Relaxed structures: GdBiO4

Films of GdBiO4 with (001) faces were cut to different thicknesses. Each has the bulk's composition, and bare surfaces. Indices refer to the conventional cell of the ordered crystal (P21/c). The in-plane lattice was held at the bulk's, and all atoms relaxed.

GdBiO4 (P21/c), spin-polarized, relaxed in r2SCAN:
{"group": "P2_1/c", "cell": {"a": 7.776, "b": 5.505, "c": 7.777, "beta": 96.81}, "sites": [["Bi", "4e", 0.3392, 0.7275, 0.182], ["Gd", "4e", 0.1356, 0.2311, 0.3882], ["O", "4e", 0.1109, 0.5083, 0.1664], ["O", "4e", 0.1626, 0.0006, 0.115], ["O", "4e", 0.33, 0.6008, 0.9273], ["O", "4e", 0.4214, 0.0987, 0.8188]]}

The (001) surface of GdBiO4 (P21/c), 3.9 Å film, spin-polarized, relaxed in PBEsol:
12
Lattice="7.7386 0 0 0 5.4822 0 0 0 15.6805" pbc="T T F"
O 4.955 0.493 6.212
O 0.477 2.85 6.901
Gd 6.261 4.287 6.996
O 3.793 3.28 7.163
O 0.462 5.445 7.174
Bi 1.953 4.101 7.722
Bi 4.51 1.36 7.959
O 2.67 0.539 8.517
O 6.001 2.704 8.507
Gd 0.201 1.546 8.684
O 5.986 0.109 8.78
O 1.508 3.235 9.469

The (001) surface of GdBiO4 (P21/c), 3.9 Å film, spin-polarized, relaxed in r2SCAN:
12
Lattice="7.7761 0 0 0 5.5054 0 0 0 15.6805" pbc="T T F"
O 4.997 0.523 6.208
O 0.503 2.86 6.905
Gd 6.294 4.305 6.98
O 3.785 3.284 7.18
O 0.475 5.457 7.191
Bi 1.959 4.116 7.726
Bi 4.535 1.363 7.955
O 2.709 0.531 8.5
O 6.019 2.704 8.489
Gd 0.2 1.552 8.7
O 5.991 0.107 8.776
O 1.496 3.276 9.472

The (001) surface of GdBiO4 (P21/c), 7.7 Å film, spin-polarized, relaxed in PBEsol:
24
Lattice="7.7386 0 0 0 5.4822 0 0 0 19.5332" pbc="T T F"
O 4.996 0.678 6.413
O 0.647 2.862 6.856
Gd 6.194 4.355 6.96
O 0.326 0.007 7.21
O 3.89 3.401 7.211
Bi 1.982 4.232 7.509
Bi 4.474 1.495 8.195
O 2.576 0.588 8.375
O 6.176 2.776 8.509
O 5.79 0.01 8.924
Gd 0.284 1.515 8.873
O 1.784 3.275 9.34
O 4.254 2.207 10.193
O 0.247 5.472 10.609
Gd 5.753 3.967 10.66
O 7.6 2.706 11.024
O 3.461 4.894 11.158
Bi 1.564 3.988 11.339
Bi 4.055 1.25 12.024
O 2.147 2.081 12.322
O 5.711 5.475 12.323
Gd 7.582 1.127 12.573
O 5.391 2.62 12.677
O 1.042 4.804 13.121

The (001) surface of GdBiO4 (P21/c), 7.7 Å film, spin-polarized, relaxed in r2SCAN:
24
Lattice="7.7761 0 0 0 5.5054 0 0 0 19.5332" pbc="T T F"
O 5.045 0.703 6.402
O 0.718 2.865 6.842
Gd 6.231 4.37 6.942
O 3.909 3.41 7.236
O 0.343 5.48 7.242
Bi 2.011 4.247 7.522
Bi 4.518 1.497 8.184
O 2.629 0.578 8.35
O 6.216 2.768 8.491
Gd 0.312 1.526 8.876
O 5.793 5.501 8.915
O 1.795 3.317 9.358
O 4.272 2.189 10.175
O 0.273 0.005 10.618
Gd 5.754 3.979 10.657
O 7.626 2.737 11.042
O 3.438 4.928 11.183
Bi 1.548 4.008 11.35
Bi 4.056 1.258 12.011
O 5.724 0.025 12.291
O 2.158 2.096 12.297
Gd 7.612 1.135 12.591
O 5.348 2.64 12.691
O 1.022 4.802 13.131

The (001) surface of GdBiO4 (P21/c), 11.6 Å film, spin-polarized, relaxed in PBEsol:
36
Lattice="7.7386 0 0 0 5.4822 0 0 0 23.3859" pbc="T T F"
O 4.977 0.636 6.458
O 0.618 2.839 6.832
Gd 6.204 4.321 6.967
O 3.905 3.359 7.22
O 0.341 5.465 7.197
Bi 1.99 4.19 7.46
Bi 4.474 1.456 8.246
O 2.581 0.523 8.386
O 6.175 2.757 8.527
O 5.871 0.002 8.933
Gd 0.28 1.461 8.884
O 1.818 3.196 9.273
O 4.302 2.137 10.258
Gd 5.74 3.958 10.639
O 0.368 0 10.665
O 7.583 2.753 11.059
O 3.497 4.872 11.137
Bi 1.617 3.944 11.233
Bi 3.995 1.202 12.153
O 2.115 2.131 12.248
O 5.767 0.012 12.327
Gd 7.61 1.217 12.747
O 5.244 2.741 12.721
O 1.31 4.878 13.127
O 3.794 0.455 14.113
O 7.479 2.743 14.453
Gd 5.332 4.202 14.502
O 7.175 0.015 14.858
O 3.031 3.264 15
Bi 1.138 4.197 15.139
Bi 3.622 1.449 15.926
O 1.707 0.618 16.166
O 5.271 2.724 16.189
Gd 7.147 1.58 16.419
O 4.994 0.098 16.554
O 0.635 3.377 16.928

The (001) surface of GdBiO4 (P21/c), 11.6 Å film, spin-polarized, relaxed in r2SCAN:
36
Lattice="7.7761 0 0 0 5.5054 0 0 0 23.3859" pbc="T T F"
O 5.054 0.665 6.442
O 0.704 2.841 6.808
Gd 6.26 4.334 6.945
O 3.941 3.372 7.243
O 0.376 5.457 7.223
Bi 2.034 4.204 7.469
Bi 4.538 1.458 8.229
O 2.653 0.515 8.351
O 6.233 2.752 8.511
Gd 0.322 1.469 8.882
O 5.897 5.498 8.922
O 1.827 3.244 9.288
O 4.325 2.121 10.231
Gd 5.753 3.968 10.63
O 0.419 0.017 10.674
O 7.628 2.794 11.085
O 3.489 4.901 11.159
Bi 1.621 3.965 11.25
Bi 4.019 1.213 12.135
O 2.15 2.148 12.227
O 5.787 0.042 12.301
O 5.221 2.769 12.712
Gd 7.662 1.215 12.756
O 1.314 4.874 13.155
O 3.812 0.491 14.098
O 7.518 2.745 14.464
Gd 5.317 4.222 14.504
O 7.182 0 14.875
O 2.986 3.268 15.035
Bi 1.101 4.21 15.156
Bi 3.605 1.451 15.917
O 1.698 0.619 16.143
O 5.264 2.704 16.163
Gd 7.155 1.581 16.441
O 4.936 0.089 16.578
O 0.585 3.418 16.944
